Relaxed structures from a DFT study of a Ga vacancy near the interface of Al2O3 on GaN(0001)

They can include metastable forms and reference structures, such as a clean host or a free molecule. Learned potentials proposed many of the starting structures, and made any amorphous part.

A periodic cell (Al52Ga74H4N75O79, charge +1), relaxed in r2SCAN:
284
Lattice="11.4785 0 0 -0.4415 11.47 0 -0.3313 -0.3754 23.6772" pbc="T T T"
N 5.606 3.227 0.011
N 0.805 10.07 0.048
N 8.757 2.431 0.12
N 2.554 3.996 0.099
N 10.975 4.769 0.127
N 7.883 5.471 0.055
N 0.358 1.663 0.196
N 4.779 6.252 0.21
N 6.972 8.518 0.188
N 3.919 9.347 0.222
N 6.547 0.138 0.263
N 1.714 7.052 0.281
N 10.052 7.811 0.325
N 9.161 10.855 0.304
Ga 5.174 1.464 0.681
Ga 2.178 2.183 0.707
Ga 7.379 3.714 0.68
Ga 10.498 2.986 0.759
Ga 4.337 4.462 0.784
Ga 1.245 5.229 0.802
Ga 9.592 5.972 0.813
Ga 6.595 6.707 0.807
Ga 0.358 8.341 0.841
Ga 2.553 10.615 0.75
Ga 10.974 11.315 0.803
Ga 8.312 0.706 0.856
Ga 3.513 7.554 0.86
Ga 8.683 9.055 0.92
Ga 5.686 9.792 0.866
N 5.206 1.423 2.681
N 2.137 2.203 2.683
N 10.533 2.945 2.712
N 7.436 3.689 2.688
N 1.264 5.253 2.747
N 2.547 10.616 2.72
N 8.301 0.654 2.784
N 4.352 4.512 2.773
N 9.647 5.975 2.771
N 6.616 6.703 2.805
N 3.49 7.538 2.816
N 0.372 8.31 2.783
N 5.676 9.801 2.822
N 10.954 11.35 2.751
N 8.7 9.044 2.866
Ga 3.448 0.932 3.348
Ga 5.674 3.2 3.33
Ga 6.524 0.157 3.375
Ga 0.379 1.675 3.355
Ga 8.767 2.437 3.36
Ga 2.586 3.979 3.371
Ga 10.991 4.713 3.376
Ga 4.854 6.286 3.43
Ga 1.7 7.028 3.402
Ga 10.073 7.77 3.386
Ga 3.868 9.359 3.391
Ga 0.801 10.097 3.407
Ga 9.179 10.846 3.41
Ga 7.923 5.408 3.465
Ga 6.946 8.473 3.479
N 6.519 0.157 5.325
N 3.443 0.967 5.306
N 0.377 1.668 5.315
N 8.782 2.424 5.312
N 5.718 3.274 5.288
N 2.623 4.04 5.333
N 10.994 4.713 5.326
N 1.693 7.045 5.35
N 10.021 7.734 5.335
N 3.816 9.409 5.335
N 0.758 10.089 5.35
N 9.136 10.8 5.361
N 4.984 6.504 5.486
N 6.77 8.356 5.509
Ga 7.524 3.818 5.848
Ga 5.213 1.474 5.946
Ga 9.564 5.915 5.884
Ga 8.284 0.66 5.969
Ga 2.131 2.232 5.973
Ga 10.541 2.934 5.966
Ga 4.418 4.553 5.95
Ga 1.252 5.269 5.996
N 6.391 6.954 6.025
Ga 3.424 7.65 5.994
Ga 0.326 8.298 5.987
Ga 8.707 8.993 6
Ga 5.556 9.88 5.998
Ga 2.503 10.673 5.985
Ga 10.923 11.362 5.993
N 6.42 6.93 7.586
N 7.407 3.792 7.811
N 9.566 6.032 7.841
N -0.102 -0.078 7.943
N 8.273 0.695 7.913
N 5.162 1.493 7.885
N 2.083 2.232 7.928
N 10.513 2.965 7.92
N 4.303 4.552 7.867
N 3.367 7.634 7.919
N 0.309 8.331 7.932
N 8.73 9.102 7.922
N 5.576 9.944 7.922
N 2.495 10.671 7.928
N 1.196 5.285 7.957
Ga 7.792 5.58 8.43
Ga 4.71 6.356 8.427
Ga 8.726 2.49 8.505
Ga 5.636 3.274 8.472
Ga 2.554 4.005 8.539
Ga 6.926 8.683 8.46
Ga 6.491 0.253 8.563
Ga 3.407 0.969 8.586
Ga 0.338 1.686 8.625
Ga 10.877 4.763 8.551
Ga 1.632 7.081 8.586
Ga 10.034 7.793 8.562
Ga 3.815 9.415 8.566
Ga 0.759 10.104 8.616
Ga 9.172 10.904 8.576
N 4.779 6.362 10.346
N 8.721 2.493 10.439
N 5.626 3.286 10.393
N 7.777 5.586 10.41
N 6.961 8.683 10.388
N 6.474 0.278 10.502
N 3.385 0.956 10.536
N 2.589 4.007 10.493
N 10.851 4.771 10.521
N 10.05 7.771 10.509
N 3.828 9.409 10.491
N 9.195 10.91 10.518
N 0.332 1.66 10.617
N 1.678 7.053 10.557
N 0.781 10.042 10.575
Ga 7.38 3.765 11.012
Ga 4.372 4.592 11.033
Ga 1.201 5.239 10.993
Ga 6.493 6.901 11.04
Ga 5.615 9.948 11.047
Ga 10.457 2.955 11.124
Ga 3.474 7.611 11.072
Ga 8.752 9.127 11.066
Ga 8.267 0.712 11.159
Ga 5.136 1.557 11.158
Ga 2.111 2.244 11.205
Ga 9.504 6.042 11.23
Ga 0.317 8.259 11.25
Ga 2.514 10.646 11.216
Ga -0.089 -0.174 11.299
H 8.323 0.697 12.692
O 7.315 3.423 12.84
O 1.077 5.051 12.819
O 6.59 7.407 12.797
O 4.798 1.971 12.924
O 4.764 4.804 12.873
O 3.883 7.508 12.863
O 9.07 8.98 12.893
O 5.345 9.998 12.864
O 1.826 2.483 13.041
O 10.378 3.023 13.055
O 9.019 6.138 13.091
O -0.252 10.733 13.088
O 2.557 10.859 13.095
O 0.213 7.877 13.151
Al 8.145 7.686 13.641
Al 5.601 3.343 13.72
Al 0.487 3.613 13.783
Al 5.299 8.38 13.792
Al 8.709 2.911 13.864
Al 4.013 6.069 13.904
Al 0.824 6.399 13.928
Al 4.175 10.886 13.926
Al 10.567 9.226 14.058
Al 1.129 11.169 14.311
Al 2.824 2.437 14.532
O 8.642 1.339 14.739
O 2.415 6.215 14.747
O -0.303 5.246 14.811
O 6.967 8.619 14.836
Al 9.329 5.738 14.885
O 5.517 0.479 14.997
O 4.108 3.642 14.975
O 5.086 6.858 15.033
O 4.253 9.417 14.96
O 9.639 7.623 15.077
O 0.401 0.808 15.167
O 3.02 0.782 15.226
O 6.646 2.987 15.197
O 8.976 4.018 15.168
O 0.708 9.65 15.23
O 9.436 10.252 15.204
Al 10.131 0.512 15.366
O 1.335 3.175 15.358
Al 7.011 1.179 15.576
O 7.527 5.94 15.628
Al 7.956 9.64 15.933
Al 6.501 7.315 16.109
Al 7.464 4.222 16.276
Al 4.487 0.85 16.49
Al 2.409 6.499 16.502
O 7.245 11.094 16.546
Al 0.614 1.983 16.637
Al -0.166 5.059 16.619
Al 4.34 3.984 16.712
Al 4.068 9.16 16.653
O 10.314 1.443 16.846
O 2.579 8.225 16.835
O 0.736 6.493 16.895
Al 0.976 9.119 16.888
O 9.723 5.824 16.96
Al 9.623 7.608 17.008
O 7.971 8.268 17.069
O 6.145 1.445 17.194
O 3.813 2.387 17.268
O 5.326 8.05 17.337
O 5.923 4.531 17.353
O 3.227 5.229 17.409
O 10.767 8.902 17.43
O -0.015 3.559 17.516
O 3.973 10.758 17.451
O 8.497 3.816 17.768
Al 9.545 2.45 18.039
Al 7.136 0.364 18.07
O 1.507 1.399 18.121
O 1.558 9.859 18.48
Al 9.062 5.358 18.697
O 8.483 1.174 18.769
Al 3.299 2.322 18.958
O 9.702 7.223 19.007
Al 5.075 7.673 19.055
Al 10.265 9.292 19.117
Al 1.525 -0.02 19.211
Al 5.895 4.633 19.18
O 5.901 10.791 19.251
O -0.635 11.014 19.311
Al 0.31 3.462 19.388
O 2.14 3.68 19.355
Al 2.93 5.325 19.379
O 4.654 6.005 19.42
O 3.747 8.806 19.42
O 8.677 10.108 19.381
Al 4.085 10.648 19.355
O 10.555 2.192 19.512
O 10.7 4.952 19.476
O 1.672 6.641 19.467
O 3.396 0.607 19.605
Al 9.855 0.489 19.689
O 4.818 3.266 19.671
O 7.534 5.197 19.712
Al 1.945 8.445 19.656
Al -0.196 6.664 19.828
Al 7.101 9.686 19.886
O 6.49 8.089 19.951
O 0.116 8.505 20.089
O 1.581 -0.286 21.146
O 0.55 3.61 21.323
O 3.054 5.136 21.323
O 3.978 10.609 21.335
O 9.324 0.609 21.428
O 6.733 2.074 21.367
Al 5.243 2.935 21.549
O 2.046 8.64 21.485
O 3.421 2.281 21.571
O 8.967 3.842 21.594
O 5.809 4.761 21.563
Al 7.607 5.114 21.65
O 10.792 6.314 21.577
Al 3.172 0.45 21.677
O 8.023 6.905 21.747
O 7.232 9.743 21.662
O 4.832 7.63 21.774
O 10.029 9.243 21.767
Al 0.478 9.58 21.768
Al 8.354 2.115 21.905
Al 2.249 3.637 21.878
Al 10.617 4.509 21.912
Al 6.632 8.05 21.905
Al 4.487 5.885 22.015
Al 3.669 8.994 22.033
Al 9.632 7.511 22.168
Al 8.765 10.455 22.156
H 6.245 -0.284 22.918
H 0.015 1.26 22.851
H 1.4 6.716 22.937
N 3.107 0.497 23.662

A periodic cell (Al52Ga74H4N75O79, charge +1, net moment 2 μB), relaxed in r2SCAN:
284
Lattice="11.4785 0 0 -0.4415 11.47 0 -0.3313 -0.3754 23.6772" pbc="T T T"
N 7.859 5.495 0.043
N 0.791 10.089 0.035
N 8.739 2.455 0.106
N 2.521 4.004 0.072
N 10.952 4.785 0.116
N 6.537 0.171 0.23
N 0.332 1.687 0.188
N 4.746 6.263 0.168
N 1.678 7.062 0.243
N 6.961 8.551 0.155
N 3.902 9.368 0.181
N 10.043 7.834 0.288
N 9.152 10.888 0.283
Ga 5.155 1.481 0.664
Ga 2.155 2.193 0.691
Ga 7.35 3.73 0.656
Ga 4.307 4.46 0.731
Ga 2.541 10.629 0.735
Ga 8.298 0.731 0.845
Ga 10.472 3.009 0.76
Ga 1.221 5.242 0.789
Ga 9.58 6.004 0.786
Ga 6.553 6.746 0.752
Ga 3.473 7.578 0.796
Ga 0.34 8.359 0.824
Ga 5.664 9.828 0.815
Ga 10.964 11.337 0.791
Ga 8.685 9.084 0.876
N 5.182 1.437 2.662
N 2.107 2.2 2.668
N 10.498 2.974 2.718
N 7.391 3.719 2.662
N 4.303 4.479 2.698
N 1.227 5.265 2.738
N 9.617 6.018 2.74
N 6.526 6.779 2.742
N 3.43 7.569 2.737
N 2.537 10.623 2.705
N 10.949 11.374 2.738
N 8.285 0.688 2.777
N 0.351 8.332 2.765
N 8.72 9.086 2.805
N 5.644 9.85 2.758
Ga 3.427 0.936 3.334
Ga 5.638 3.21 3.317
Ga 2.544 3.973 3.347
Ga 7.843 5.49 3.311
Ga 4.751 6.268 3.302
Ga 6.505 0.182 3.359
Ga 0.349 1.698 3.351
Ga 8.725 2.481 3.361
Ga 10.942 4.749 3.377
Ga 1.67 7.045 3.381
Ga 10.059 7.802 3.379
Ga 6.95 8.554 3.376
Ga 3.863 9.359 3.359
Ga 0.793 10.114 3.395
Ga 9.177 10.882 3.39
N 8.02 5.351 5.235
N 4.519 6.225 5.226
N 6.514 0.186 5.316
N 3.419 0.938 5.3
N 0.342 1.694 5.313
N 8.742 2.459 5.325
N 5.641 3.214 5.288
N 2.531 3.973 5.313
N 10.952 4.746 5.338
N 1.654 7.045 5.336
N 10.07 7.809 5.338
N 7.015 8.79 5.297
N 3.856 9.367 5.319
N 0.78 10.109 5.343
N 9.188 10.883 5.345
Ga 4.308 4.448 5.942
Ga -0.084 -0.078 5.996
Ga 8.287 0.671 5.968
Ga 5.174 1.442 5.952
Ga 2.095 2.193 5.976
Ga 10.509 2.962 5.981
Ga 7.386 3.693 5.976
Ga 1.233 5.26 5.989
Ga 9.654 6.043 5.99
Ga 3.4 7.611 5.971
Ga 0.348 8.332 5.993
Ga 8.793 9.095 6.004
Ga 5.59 9.897 5.988
Ga 2.532 10.64 5.977
N -0.071 -0.092 7.949
N 8.293 0.667 7.919
N 5.173 1.456 7.897
N 2.096 2.2 7.935
N 10.52 2.953 7.941
N 7.414 3.733 7.91
N 4.314 4.504 7.871
N 9.62 6.025 7.924
N 3.418 7.586 7.903
N 0.346 8.316 7.944
N 8.779 9.096 7.936
N 5.624 9.894 7.918
N 2.533 10.632 7.925
N 1.222 5.263 7.958
N 6.546 6.829 8.113
Ga 5.635 3.232 8.523
Ga 4.728 6.293 8.474
Ga 6.993 8.673 8.532
Ga 6.51 0.218 8.571
Ga 3.421 0.934 8.592
Ga 0.351 1.671 8.638
Ga 8.746 2.445 8.553
Ga 2.566 3.974 8.551
Ga 10.917 4.743 8.59
Ga 7.881 5.498 8.571
Ga 1.668 7.058 8.587
Ga 10.073 7.791 8.61
Ga 3.858 9.373 8.56
Ga 0.791 10.088 8.623
Ga 9.204 10.892 8.593
N 5.636 3.257 10.438
N 4.786 6.326 10.402
N 6.488 0.259 10.512
N 3.401 0.929 10.542
N 8.745 2.453 10.485
N 2.606 3.98 10.506
N 7.826 5.531 10.529
N 6.995 8.682 10.459
N 3.855 9.382 10.489
N 9.222 10.893 10.533
N 0.349 1.639 10.628
N 10.882 4.746 10.558
N 1.701 7.033 10.563
N 10.075 7.756 10.552
N 0.803 10.023 10.582
Ga 1.23 5.22 11.015
Ga 7.397 3.716 11.062
Ga 4.382 4.559 11.075
Ga 6.519 6.875 11.073
Ga 3.491 7.595 11.094
Ga 8.783 9.118 11.11
Ga 5.632 9.934 11.077
Ga 8.283 0.672 11.191
Ga 5.144 1.526 11.184
Ga 2.126 2.217 11.211
Ga 10.48 2.93 11.154
Ga 2.538 10.617 11.218
Ga 9.547 6.022 11.293
Ga 0.345 8.243 11.269
Ga -0.505 11.277 11.311
H 8.312 0.609 12.723
O 1.108 5.037 12.841
O 6.593 7.394 12.833
O 7.321 3.368 12.879
O 4.786 4.792 12.908
O 3.891 7.507 12.886
O 9.081 8.968 12.932
O 5.336 10.004 12.886
O 4.777 1.957 12.95
O 1.837 2.461 13.043
O 10.399 3.009 13.084
O 9.039 6.133 13.138
O -0.244 10.715 13.1
O 2.558 10.837 13.094
O 0.231 7.858 13.167
Al 8.148 7.677 13.675
Al 5.608 3.32 13.751
Al 0.514 3.598 13.8
Al 5.302 8.388 13.815
Al 8.732 2.906 13.894
Al 4.034 6.067 13.923
Al 0.844 6.385 13.948
Al 4.163 10.899 13.951
Al 10.575 9.208 14.085
Al 1.136 11.144 14.315
Al 2.856 2.406 14.518
O 8.658 1.333 14.753
O -0.282 5.234 14.83
O 2.435 6.205 14.762
Al 9.346 5.738 14.922
O 6.969 8.627 14.856
O 5.54 0.478 15.01
O 4.121 3.62 14.988
O 4.252 9.423 14.976
O 5.09 6.863 15.061
O 9.651 7.628 15.104
O 3.054 0.746 15.211
O 0.424 0.788 15.184
O 6.653 2.984 15.228
O 8.979 4.021 15.189
O 0.713 9.626 15.234
O 9.445 10.252 15.225
Al 10.15 0.508 15.377
O 1.371 3.149 15.358
Al 7.028 1.179 15.594
O 7.534 5.949 15.65
Al 7.961 9.648 15.948
Al 6.505 7.324 16.132
Al 7.461 4.229 16.29
Al 4.505 0.849 16.5
Al 2.427 6.505 16.509
Al 0.631 1.989 16.638
Al -0.149 5.082 16.637
O 7.254 11.101 16.564
Al 4.34 3.975 16.721
Al 4.075 9.168 16.667
O 10.329 1.462 16.842
O 0.744 6.531 16.881
O 2.595 8.226 16.852
Al 0.976 9.092 16.891
O 9.734 5.831 16.962
Al 9.62 7.616 17.026
O 7.969 8.277 17.086
O 6.148 1.45 17.209
O 3.811 2.377 17.268
O 5.918 4.537 17.362
O 3.222 5.221 17.416
O 5.33 8.061 17.353
O 10.764 8.91 17.437
O 0.012 3.574 17.511
O 3.979 10.763 17.463
O 8.499 3.828 17.775
Al 9.546 2.462 18.032
Al 7.14 0.374 18.083
O 1.516 1.407 18.124
O 1.554 9.859 18.474
Al 9.057 5.367 18.699
O 8.488 1.192 18.764
Al 3.282 2.321 18.954
O 9.693 7.226 19.006
Al 5.069 7.682 19.066
Al 10.268 9.315 19.117
Al 1.53 -0.017 19.206
Al 5.886 4.641 19.189
O 5.903 10.8 19.257
O -0.632 11.031 19.305
Al 0.307 3.475 19.384
O 2.132 3.683 19.358
Al 2.922 5.327 19.374
O 4.643 6.016 19.426
O 3.745 8.818 19.433
O 8.679 10.128 19.364
Al 4.09 10.66 19.362
O 10.558 2.206 19.501
O 10.699 4.964 19.459
O 1.666 6.648 19.454
O 3.392 0.609 19.602
Al 1.939 8.451 19.649
Al 9.86 0.508 19.681
O 4.802 3.274 19.662
O 7.527 5.213 19.704
Al -0.2 6.673 19.819
O 6.496 8.097 19.941
Al 7.109 9.692 19.869
O 0.109 8.511 20.081
O 1.576 -0.277 21.138
O 6.726 2.084 21.341
O 0.53 3.62 21.311
O 3.036 5.143 21.305
O 3.977 10.629 21.328
O 9.323 0.633 21.415
Al 5.232 2.938 21.536
O 5.8 4.77 21.536
O 2.035 8.651 21.472
O 3.403 2.289 21.555
O 8.954 3.859 21.58
Al 7.596 5.131 21.637
O 10.784 6.323 21.562
O 7.235 9.759 21.642
Al 3.162 0.462 21.67
O 8.017 6.919 21.73
O 4.828 7.643 21.749
O 10.022 9.265 21.743
Al 0.471 9.593 21.76
Al 8.343 2.132 21.89
Al 2.23 3.643 21.855
Al 10.603 4.521 21.904
Al 6.628 8.069 21.883
Al 4.474 5.897 21.975
Al 3.662 9.007 22
Al 9.625 7.529 22.137
Al 8.761 10.48 22.139
H -0.021 1.291 22.843
H 6.242 -0.233 22.885
H 1.337 6.712 22.899
N 3.089 0.512 23.65
N 5.258 2.86 23.645

A periodic cell (Al52Ga74H4N75O79, charge -1, net moment 2 μB), relaxed in r2SCAN:
284
Lattice="11.4785 0 0 -0.4415 11.47 0 -0.3313 -0.3754 23.6772" pbc="T T T"
N 7.86 5.496 0.031
N 0.791 10.088 0.035
N 8.74 2.453 0.108
N 2.52 4.003 0.077
N 10.953 4.783 0.126
N 6.96 8.552 0.145
N 6.538 0.171 0.233
N 0.332 1.686 0.195
N 4.745 6.263 0.157
N 1.679 7.06 0.244
N 3.904 9.368 0.183
N 10.044 7.833 0.286
N 9.152 10.886 0.285
Ga 5.158 1.482 0.679
Ga 2.155 2.194 0.711
Ga 7.351 3.734 0.672
Ga 2.543 10.626 0.75
Ga 10.471 3.008 0.779
Ga 4.31 4.465 0.751
Ga 1.224 5.243 0.812
Ga 9.575 6.004 0.804
Ga 6.548 6.747 0.771
Ga 3.478 7.572 0.817
Ga 0.342 8.355 0.839
Ga 5.667 9.825 0.833
Ga 10.963 11.335 0.806
Ga 8.297 0.73 0.86
Ga 8.68 9.079 0.891
N 5.183 1.435 2.663
N 2.106 2.201 2.675
N 10.495 2.974 2.727
N 7.389 3.723 2.661
N 4.305 4.477 2.692
N 1.227 5.265 2.747
N 9.61 6.018 2.745
N 6.519 6.777 2.722
N 3.43 7.571 2.735
N 2.535 10.624 2.708
N 10.946 11.373 2.744
N 8.283 0.689 2.784
N 0.35 8.331 2.768
N 8.714 9.083 2.808
N 5.646 9.846 2.762
Ga 3.427 0.936 3.349
Ga 5.633 3.216 3.335
Ga 7.822 5.505 3.346
Ga 6.502 0.175 3.379
Ga 0.348 1.698 3.367
Ga 8.717 2.487 3.381
Ga 2.555 3.979 3.375
Ga 10.939 4.755 3.397
Ga 4.747 6.267 3.404
Ga 1.681 7.047 3.408
Ga 10.055 7.803 3.398
Ga 6.941 8.532 3.416
Ga 3.865 9.35 3.377
Ga 0.792 10.111 3.408
Ga 9.171 10.876 3.41
N 8.004 5.368 5.247
N 6.506 0.185 5.326
N 3.415 0.932 5.306
N 0.337 1.692 5.322
N 8.733 2.46 5.335
N 5.633 3.215 5.291
N 2.526 3.959 5.325
N 10.948 4.75 5.347
N 4.634 6.251 5.258
N 1.642 7.055 5.348
N 10.065 7.815 5.346
N 7.014 8.778 5.311
N 3.853 9.359 5.323
N 0.777 10.111 5.35
N 9.188 10.884 5.355
Ga 4.327 4.539 5.916
Ga 3.468 7.538 5.939
Ga 11.39 -0.08 6
Ga 8.28 0.672 5.971
Ga 5.173 1.453 5.955
Ga 2.097 2.199 5.979
Ga 10.502 2.968 5.982
Ga 7.374 3.723 5.976
Ga 1.243 5.264 5.983
Ga 9.628 6.047 5.995
Ga 0.348 8.324 5.997
Ga 8.767 9.086 6.011
Ga 5.598 9.868 5.989
Ga 2.54 10.624 5.979
N 8.294 0.672 7.925
N 5.175 1.458 7.903
N 2.098 2.202 7.942
N 10.52 2.954 7.946
N 7.416 3.739 7.914
N 4.319 4.513 7.869
N 9.628 6.026 7.93
N 3.428 7.582 7.898
N 8.786 9.105 7.945
N 5.629 9.896 7.924
N 2.534 10.633 7.93
N -0.069 -0.088 7.956
N 1.225 5.262 7.96
N 6.58 6.841 8.013
N 0.351 8.318 7.951
Ga 4.816 6.32 8.42
Ga 8.737 2.458 8.546
Ga 5.632 3.247 8.508
Ga 2.586 3.987 8.535
Ga 7.839 5.553 8.533
Ga 6.984 8.609 8.499
Ga 3.865 9.359 8.541
Ga 6.509 0.211 8.564
Ga 3.425 0.935 8.586
Ga 0.354 1.676 8.63
Ga 10.916 4.751 8.579
Ga 1.692 7.059 8.568
Ga 10.072 7.793 8.599
Ga 0.794 10.087 8.616
Ga 9.199 10.889 8.588
N 5.634 3.26 10.44
N 4.779 6.328 10.391
N 6.487 0.265 10.515
N 3.402 0.93 10.545
N 8.744 2.457 10.487
N 2.606 3.98 10.504
N 7.831 5.529 10.529
N 7.001 8.7 10.457
N 3.857 9.383 10.487
N 9.225 10.9 10.536
N 0.35 1.642 10.631
N 10.886 4.747 10.559
N 1.7 7.035 10.562
N 10.075 7.76 10.553
N 0.806 10.026 10.584
Ga 1.233 5.221 10.999
Ga 6.518 6.884 11.019
Ga 10.479 2.934 11.139
Ga 7.396 3.73 11.05
Ga 4.384 4.577 11.053
Ga 3.499 7.586 11.072
Ga 8.777 9.122 11.093
Ga 5.639 9.932 11.058
Ga 8.282 0.677 11.182
Ga 5.145 1.533 11.176
Ga 2.128 2.223 11.198
Ga 2.544 10.616 11.207
Ga 9.539 6.021 11.269
Ga 0.347 8.241 11.251
Ga -0.504 11.279 11.299
H 8.316 0.622 12.717
O 1.107 5.032 12.836
O 6.576 7.385 12.812
O 7.315 3.37 12.88
O 4.764 4.782 12.913
O 3.873 7.513 12.887
O 9.076 8.968 12.928
O 5.34 10.001 12.879
O 4.778 1.947 12.959
O 1.837 2.456 13.042
O 10.399 3.007 13.085
O 9.036 6.139 13.141
O -0.247 10.71 13.098
O 2.561 10.844 13.099
O 0.229 7.862 13.169
Al 8.129 7.673 13.637
Al 5.603 3.323 13.74
Al 0.516 3.591 13.786
Al 5.295 8.379 13.789
Al 8.731 2.908 13.881
Al 4.023 6.071 13.91
Al 0.838 6.382 13.932
Al 4.173 10.891 13.935
Al 10.569 9.201 14.067
Al 1.133 11.148 14.302
Al 2.856 2.408 14.513
O 8.65 1.34 14.758
O -0.289 5.242 14.829
O 2.424 6.205 14.764
O 6.968 8.616 14.845
Al 9.34 5.745 14.912
O 5.529 0.471 15.014
O 4.118 3.61 15
O 4.253 9.417 14.97
O 5.082 6.856 15.056
O 9.662 7.629 15.111
O 0.414 0.796 15.162
O 3.037 0.76 15.231
O 6.642 2.984 15.233
O 8.976 4.022 15.184
O 0.718 9.642 15.24
O 9.444 10.249 15.219
Al 10.143 0.505 15.362
O 1.363 3.154 15.358
Al 7.017 1.18 15.589
O 7.528 5.943 15.659
Al 7.96 9.639 15.934
Al 6.498 7.319 16.118
Al 7.461 4.223 16.291
Al 4.491 0.845 16.499
Al 2.417 6.493 16.511
Al 0.628 1.973 16.625
Al -0.164 5.061 16.63
O 7.248 11.091 16.552
Al 4.347 3.968 16.727
Al 4.068 9.158 16.658
O 10.328 1.43 16.843
O 2.582 8.219 16.849
O 0.748 6.482 16.923
Al 0.98 9.118 16.894
O 9.728 5.829 16.964
Al 9.623 7.616 17.017
O 7.971 8.276 17.08
O 6.144 1.44 17.209
O 3.816 2.375 17.288
O 5.326 8.055 17.346
O 5.923 4.527 17.377
O 3.234 5.221 17.416
O 10.773 8.905 17.44
O -0.025 3.547 17.503
O 3.973 10.754 17.457
O 8.505 3.818 17.773
Al 9.567 2.46 18.021
Al 7.147 0.367 18.074
O 1.501 1.388 18.109
O 1.558 9.863 18.48
Al 9.06 5.363 18.694
O 8.493 1.19 18.753
Al 3.307 2.328 18.978
O 9.696 7.232 19.006
Al 5.07 7.68 19.062
Al 10.263 9.3 19.123
Al 1.527 -0.015 19.209
Al 5.893 4.641 19.207
O 5.902 10.798 19.249
O 2.129 3.68 19.337
O 8.674 10.124 19.346
O -0.635 11.018 19.315
Al 0.307 3.472 19.384
O 10.709 4.965 19.439
Al 2.926 5.322 19.373
O 4.646 6.015 19.423
O 3.745 8.816 19.419
Al 4.086 10.657 19.357
O 10.562 2.197 19.505
O 1.677 6.646 19.467
O 3.391 0.608 19.595
Al 9.857 0.502 19.678
O 4.807 3.274 19.674
O 7.538 5.211 19.705
Al 1.942 8.45 19.653
Al -0.195 6.668 19.814
O 6.497 8.096 19.933
Al 7.108 9.69 19.865
O 0.115 8.504 20.08
O 1.577 -0.275 21.138
O 6.734 2.09 21.333
O 0.534 3.629 21.306
O 3.044 5.131 21.297
O 3.974 10.626 21.321
O 9.318 0.627 21.41
O 3.395 2.286 21.543
O 5.806 4.775 21.521
O 2.039 8.658 21.47
Al 5.24 2.939 21.563
O 8.964 3.856 21.578
O 10.78 6.316 21.554
O 7.237 9.76 21.633
Al 3.16 0.459 21.684
Al 7.603 5.132 21.655
O 8.02 6.923 21.721
O 4.826 7.645 21.735
O 10.02 9.264 21.732
Al 0.473 9.595 21.769
Al 8.346 2.133 21.901
Al 2.23 3.643 21.874
Al 10.607 4.518 21.927
Al 6.628 8.07 21.891
Al 4.475 5.897 21.979
Al 3.664 9.008 22.014
Al 9.627 7.527 22.142
Al 8.759 10.478 22.148
H 6.244 -0.235 22.889
H -0.021 1.291 22.851
H 1.338 6.707 22.901
N 5.257 2.861 23.634
N 3.089 0.511 23.651
